Relaxed structures from a DFT study of these cases:
- the Al-H pair (Al on Cu's site and interstitial H) in Cu (Fm-3m); 108-site supercell
- Al on Cu's site in Cu (Fm-3m); 108-site supercell
- interstitial H in Cu (Fm-3m); 108-site supercell

They can include metastable forms, forms that only their symmetry keeps from distorting, and reference structures, such as a clean host or a free molecule. Many lattices were held, and may come from another functional. Learned potentials proposed many of the starting structures, and made any amorphous part.

A supercell with Al in place of Cu and interstitial H (1 Al, 107 Cu and 1 H atoms), relaxed in r2SCAN:
109
Lattice="0 0 10.7158 10.7158 0 0 0 10.7158 0" pbc="T T T"
Cu 1.786 1.793 -0.001
Cu 5.351 5.358 -0.001
Cu 8.937 5.358 -0.001
Cu 1.786 8.923 -0.001
Cu 1.786 0 1.789
Cu 5.316 0 1.794
Cu 8.972 0 1.794
Cu 0.004 1.796 1.789
Cu 3.568 1.796 1.789
Cu 7.144 1.828 1.794
Cu 1.786 3.577 1.787
Cu 5.348 3.576 1.789
Cu 8.939 3.576 1.789
Cu 0.005 5.358 1.787
Cu 3.567 5.358 1.787
Cu 7.144 5.358 1.789
Cu 1.786 7.139 1.787
Cu 5.348 7.14 1.789
Cu 8.939 7.14 1.789
Cu 0.004 8.92 1.789
Cu 3.568 8.92 1.789
Cu 7.144 8.888 1.794
H 7.144 0 1.941
Cu 0.007 0 3.581
Cu 3.565 0 3.581
Cu 1.786 1.79 3.575
Cu 5.344 1.8 3.586
Cu 8.944 1.8 3.586
Cu 0.007 3.579 3.576
Cu 3.565 3.579 3.576
Cu 7.144 3.579 3.581
Cu 1.786 5.358 3.574
Cu 5.354 5.358 3.575
Cu 8.934 5.358 3.575
Cu 0.007 7.137 3.576
Cu 3.565 7.137 3.576
Cu 7.144 7.137 3.581
Cu 1.786 8.926 3.575
Cu 5.344 8.916 3.586
Cu 8.944 8.916 3.586
Cu 7.144 0 3.66
Cu 1.786 0 5.357
Cu 5.341 0 5.369
Cu 8.947 0 5.369
Cu 0.008 1.792 5.361
Cu 3.564 1.792 5.361
Cu 7.144 1.803 5.369
Cu 1.786 3.576 5.359
Cu 5.352 3.58 5.361
Cu 8.935 3.58 5.361
Cu 0.004 5.358 5.359
Cu 3.568 5.358 5.359
Cu 7.144 5.358 5.357
Cu 1.786 7.14 5.359
Cu 5.352 7.136 5.361
Cu 8.935 7.136 5.361
Cu 0.008 8.924 5.361
Cu 3.564 8.924 5.361
Cu 7.144 8.913 5.369
Cu 0.013 0 7.138
Cu 3.558 0 7.138
Cu 7.144 0 7.135
Cu 1.786 1.791 7.14
Cu 5.349 1.795 7.141
Cu 8.939 1.795 7.141
Cu 0.005 3.577 7.141
Cu 3.567 3.577 7.141
Cu 7.144 3.585 7.138
Cu 1.786 5.358 7.14
Cu 5.353 5.358 7.14
Cu 8.934 5.358 7.14
Cu 0.005 7.139 7.141
Cu 3.567 7.139 7.141
Cu 7.144 7.13 7.138
Cu 1.786 8.925 7.14
Cu 5.349 8.921 7.141
Cu 8.939 8.921 7.141
Cu 1.786 0 8.926
Cu 5.332 0 8.904
Cu 8.956 0 8.904
Cu 0.008 1.794 8.923
Cu 3.564 1.794 8.923
Cu 7.144 1.812 8.904
Cu 1.786 3.577 8.925
Cu 5.35 3.58 8.923
Cu 8.937 3.58 8.923
Cu 0.005 5.358 8.925
Cu 3.567 5.358 8.925
Cu 7.144 5.358 8.926
Cu 1.786 7.139 8.925
Cu 5.35 7.136 8.923
Cu 8.937 7.136 8.923
Cu 0.008 8.922 8.923
Cu 3.564 8.922 8.923
Cu 7.144 8.904 8.904
Al 7.144 0 10.623
Cu 0.009 0 10.711
Cu 3.563 0 10.711
Cu 5.346 1.798 10.705
Cu 8.942 1.798 10.705
Cu 0.007 3.579 10.712
Cu 3.565 3.579 10.712
Cu 7.144 3.581 10.711
Cu 1.786 5.358 10.712
Cu 0.007 7.137 10.712
Cu 3.565 7.137 10.712
Cu 7.144 7.135 10.711
Cu 5.346 8.918 10.705
Cu 8.942 8.918 10.705

A supercell with Al in place of Cu and interstitial H (1 Al, 107 Cu and 1 H atoms), relaxed in r2SCAN:
109
Lattice="0 0 10.7158 10.7158 0 0 0 10.7158 0" pbc="T T T"
Cu 1.79 0.007 1.79
Cu 5.345 0.006 1.798
Cu 8.941 0.043 1.797
Cu 0.01 1.794 1.79
Cu 3.569 1.793 1.79
Cu 7.137 1.799 1.798
Cu 1.789 3.575 1.789
Cu 5.351 3.575 1.79
Cu 8.933 3.577 1.79
Cu 0.009 5.354 1.788
Cu 3.569 5.355 1.789
Cu 7.136 5.354 1.79
Cu 1.789 7.135 1.788
Cu 5.35 7.134 1.79
Cu 8.934 7.099 1.79
Cu 0.045 8.926 1.79
Cu 3.567 8.926 1.79
Cu 7.101 8.919 1.797
H 8.936 8.923 1.793
Cu 0.015 0.011 3.587
Cu 3.567 0.002 3.579
Cu 7.133 0.011 3.591
Cu 1.79 1.792 3.577
Cu 5.35 1.794 3.578
Cu 8.934 1.794 3.582
Cu 0.005 3.575 3.577
Cu 3.569 3.575 3.577
Cu 7.142 3.577 3.579
Cu 1.791 5.353 3.577
Cu 5.351 5.354 3.577
Cu 8.932 5.354 3.581
Cu 0.014 7.13 3.586
Cu 3.569 7.139 3.577
Cu 7.133 7.129 3.587
Cu 1.789 8.928 3.581
Cu 5.35 8.926 3.582
Cu 8.934 8.926 3.617
Cu 1.79 0.003 5.362
Cu 5.349 0.003 5.363
Cu 8.934 0.007 5.362
Cu 0.005 1.792 5.362
Cu 3.569 1.79 5.359
Cu 7.141 1.795 5.363
Cu 1.788 3.573 5.36
Cu 5.353 3.575 5.359
Cu 8.933 3.575 5.36
Cu 0.005 5.353 5.363
Cu 3.57 5.356 5.36
Cu 7.141 5.354 5.362
Cu 1.791 7.139 5.363
Cu 5.351 7.138 5.362
Cu 8.932 7.135 5.361
Cu 0.009 8.928 5.361
Cu 3.569 8.927 5.36
Cu 7.136 8.926 5.362
Cu 0.007 0.002 7.139
Cu 3.566 0.002 7.138
Cu 7.142 0.002 7.138
Cu 1.787 1.79 7.141
Cu 5.351 1.792 7.14
Cu 8.934 1.793 7.141
Cu 0.005 3.575 7.141
Cu 3.569 3.575 7.141
Cu 7.142 3.578 7.138
Cu 1.788 5.356 7.142
Cu 5.353 5.356 7.141
Cu 8.933 5.355 7.141
Cu 0.005 7.139 7.141
Cu 3.569 7.139 7.141
Cu 7.142 7.137 7.139
Cu 1.789 8.927 7.141
Cu 5.351 8.926 7.141
Cu 8.933 8.926 7.139
Cu 1.791 0.003 8.921
Cu 5.341 0.003 8.912
Cu 8.942 0.006 8.917
Cu 0.006 1.794 8.922
Cu 3.568 1.792 8.923
Cu 7.141 1.803 8.912
Cu 1.787 3.575 8.925
Cu 5.351 3.576 8.923
Cu 8.934 3.575 8.923
Cu 0.005 5.354 8.923
Cu 3.569 5.356 8.925
Cu 7.141 5.353 8.921
Cu 1.79 7.138 8.923
Cu 5.35 7.138 8.922
Cu 8.934 7.134 8.922
Cu 0.01 8.926 8.922
Cu 3.569 8.926 8.923
Cu 7.137 8.918 8.917
Cu 0.019 0.011 10.705
Cu 3.566 0.002 10.714
Al 7.126 0.018 10.698
Cu 1.791 1.795 10.713
Cu 5.341 1.803 10.712
Cu 8.942 1.799 10.709
Cu 0.007 3.577 10.714
Cu 3.566 3.578 10.714
Cu 7.142 3.578 10.714
Cu 1.79 5.354 10.713
Cu 5.349 5.353 10.713
Cu 8.934 5.354 10.708
Cu 0.015 7.129 10.705
Cu 3.567 7.137 10.714
Cu 7.133 7.125 10.705
Cu 1.79 8.926 10.708
Cu 5.345 8.918 10.709
Cu 8.941 8.919 10.673

A supercell with Al in place of Cu and interstitial H (1 Al, 107 Cu and 1 H atoms), relaxed in r2SCAN:
109
Lattice="0 0 10.7158 10.7158 0 0 0 10.7158 0" pbc="T T T"
Cu 0.003 0 0.009
Cu 3.564 0 0.042
Al 7.149 0 0.013
Cu 1.774 1.802 0.01
Cu 5.361 1.807 0.011
Cu 8.941 1.798 0.002
Cu 0.001 3.581 0.003
Cu 3.569 3.579 0.006
Cu 7.149 3.582 0.002
Cu 1.785 5.358 0.001
Cu 5.357 5.358 0.002
Cu 8.935 5.358 0.001
Cu 0.001 7.135 0.003
Cu 3.569 7.137 0.006
Cu 7.149 7.134 0.002
Cu 1.774 8.914 0.01
Cu 5.361 8.909 0.011
Cu 8.941 8.917 0.002
Cu 1.78 0 1.794
Cu 5.352 0 1.804
Cu 8.942 0 1.803
Cu 3.57 1.796 1.793
Cu 7.148 1.8 1.803
Cu 10.715 1.793 1.795
Cu 1.784 3.578 1.791
Cu 5.358 3.579 1.794
Cu 8.934 3.577 1.791
Cu 0.002 5.358 1.789
Cu 3.571 5.358 1.79
Cu 7.147 5.358 1.792
Cu 1.784 7.138 1.791
Cu 5.358 7.137 1.794
Cu 8.934 7.139 1.791
Cu 3.57 8.92 1.793
Cu 7.148 8.916 1.803
Cu 10.715 8.923 1.795
Cu 0.003 0 3.579
Cu 3.567 0 3.579
Cu 7.146 0 3.58
Cu 1.784 1.79 3.575
Cu 5.356 1.792 3.577
Cu 8.934 1.792 3.576
Cu 0 3.577 3.574
Cu 3.57 3.577 3.574
Cu 7.145 3.579 3.577
Cu 1.785 5.358 3.573
Cu 5.357 5.358 3.574
Cu 8.931 5.358 3.574
Cu 0 7.139 3.574
Cu 3.57 7.139 3.574
Cu 7.145 7.137 3.577
Cu 1.784 8.926 3.575
Cu 5.356 8.923 3.577
Cu 8.934 8.924 3.576
Cu 1.78 0 5.356
Cu 5.361 0 5.355
Cu 8.934 0 5.356
Cu 3.569 1.795 5.356
Cu 7.148 1.793 5.355
Cu 10.713 1.791 5.354
Cu 1.782 3.578 5.353
Cu 5.358 3.579 5.354
Cu 8.93 3.577 5.356
Cu 3.569 5.358 5.355
Cu 7.144 5.358 5.355
Cu 10.713 5.358 5.354
Cu 1.782 7.138 5.353
Cu 5.358 7.137 5.354
Cu 8.93 7.139 5.356
Cu 3.569 8.921 5.356
Cu 7.148 8.923 5.355
Cu 10.713 8.924 5.354
Cu 0 0 7.132
Cu 3.57 0 7.101
Cu 7.149 0 7.13
Cu 1.775 1.798 7.131
Cu 5.366 1.801 7.13
Cu 8.933 1.792 7.14
Cu 3.568 3.577 7.135
Cu 7.147 3.58 7.136
Cu 10.713 3.579 7.138
Cu 1.782 5.358 7.138
Cu 5.357 5.358 7.138
Cu 8.931 5.358 7.138
Cu 3.568 7.138 7.135
Cu 7.147 7.136 7.136
Cu 10.713 7.137 7.138
Cu 1.775 8.918 7.131
Cu 5.366 8.914 7.13
Cu 8.933 8.924 7.14
Cu 1.741 0 8.925
H 3.577 0 8.932
Cu 5.393 0 8.916
Cu 8.943 0 8.92
Cu -0.001 1.797 8.926
Cu 3.57 1.828 8.927
Cu 7.147 1.802 8.919
Cu 1.78 3.578 8.927
Cu 5.361 3.579 8.926
Cu 8.933 3.577 8.926
Cu 0 5.358 8.926
Cu 3.569 5.358 8.926
Cu 7.147 5.358 8.925
Cu 1.78 7.138 8.927
Cu 5.361 7.136 8.926
Cu 8.933 7.138 8.926
Cu -0.001 8.919 8.926
Cu 3.57 8.888 8.927
Cu 7.147 8.914 8.919

A supercell with Al in place of Cu and interstitial H (1 Al, 107 Cu and 1 H atoms), relaxed in r2SCAN:
109
Lattice="0 0 10.7158 10.7158 0 0 0 10.7158 0" pbc="T T T"
Cu 1.784 1.788 0.003
Cu 8.958 1.789 0.008
Cu 0.007 3.579 0.003
Cu 3.553 3.582 0.008
Cu 1.782 5.363 0.003
Cu 5.348 5.373 0.008
Cu 8.949 5.371 0.001
Cu 0.008 7.14 0
Cu 3.561 7.143 0.003
Cu 7.146 7.137 0.002
Cu 1.783 8.923 0.001
Cu 5.343 8.914 0.003
Cu 8.947 8.91 0.001
Cu 0.01 10.709 0.001
Cu 3.552 10.704 0.001
Al 7.154 10.696 0.01
Cu 5.298 1.747 0.053
Cu 7.198 3.629 0.054
Cu 0.008 1.785 1.795
Cu 3.555 1.788 1.804
Cu 7.152 1.789 1.814
Cu 1.782 3.576 1.794
Cu 5.349 3.581 1.807
Cu 8.947 3.575 1.803
Cu 0.006 5.36 1.792
Cu 3.566 5.36 1.792
Cu 7.145 5.371 1.805
Cu 1.784 7.142 1.791
Cu 5.35 7.143 1.797
Cu 8.938 7.141 1.794
Cu 0.003 8.923 1.791
Cu 3.564 8.923 1.794
Cu 7.145 8.91 1.803
Cu 1.782 10.711 1.794
Cu 5.346 10.704 1.807
Cu 8.944 10.71 1.8
Cu 1.783 1.786 3.578
Cu 5.351 1.787 3.578
Cu 8.939 1.785 3.58
Cu 0.005 3.574 3.577
Cu 3.564 3.577 3.581
Cu 7.147 3.579 3.579
Cu 1.784 5.362 3.575
Cu 5.353 5.363 3.581
Cu 8.936 5.36 3.578
Cu 0.003 7.141 3.575
Cu 3.565 7.144 3.576
Cu 7.144 7.14 3.58
Cu 1.783 8.927 3.575
Cu 5.351 8.925 3.576
Cu 8.935 8.923 3.575
Cu 0.005 10.711 3.577
Cu 3.563 10.713 3.579
Cu 7.145 10.709 3.582
Cu 0.006 1.786 5.355
Cu 3.564 1.787 5.354
Cu 7.147 1.788 5.356
Cu 1.783 3.577 5.355
Cu 5.354 3.578 5.359
Cu 8.938 3.576 5.354
Cu 0.003 5.362 5.356
Cu 3.566 5.365 5.355
Cu 7.147 5.363 5.354
Cu 1.784 7.146 5.356
Cu 5.353 7.147 5.355
Cu 8.935 7.142 5.356
Cu 0.003 8.927 5.355
Cu 3.565 8.929 5.356
Cu 7.145 8.923 5.355
Cu 1.785 10.713 5.356
Cu 5.351 10.711 5.354
Cu 8.938 10.711 5.354
Cu 1.782 1.787 7.136
Cu 5.349 1.783 7.125
Cu 8.948 1.788 7.127
Cu 0.009 3.577 7.136
Cu 3.556 3.578 7.128
Cu 7.152 3.582 7.125
Cu 1.783 5.365 7.138
Cu 5.355 5.374 7.127
Cu 8.936 5.36 7.138
Cu 0.004 7.144 7.136
Cu 3.565 7.148 7.137
Cu 7.147 7.143 7.133
Cu 1.785 8.929 7.137
Cu 5.353 8.922 7.137
Cu 8.938 8.923 7.136
Cu 0.007 10.713 7.135
Cu 3.566 10.714 7.138
Cu 7.145 10.704 7.123
Cu 7.197 1.747 8.87
Cu 0.006 1.787 8.923
Cu 3.553 1.783 8.921
Cu 1.787 3.578 8.925
Cu 5.3 3.628 8.872
Cu 8.951 3.581 8.921
Cu 0.009 5.363 8.925
Cu 3.555 5.374 8.927
Cu 7.152 5.373 8.92
Cu 1.783 7.147 8.925
Cu 5.352 7.141 8.924
Cu 8.941 7.143 8.922
Cu 0.004 8.925 8.923
Cu 3.565 8.922 8.925
Cu 7.147 8.914 8.915
Cu 1.782 10.711 8.923
Cu 5.344 10.699 8.916
Cu 8.95 10.704 8.918
H 6.243 2.696 9.815
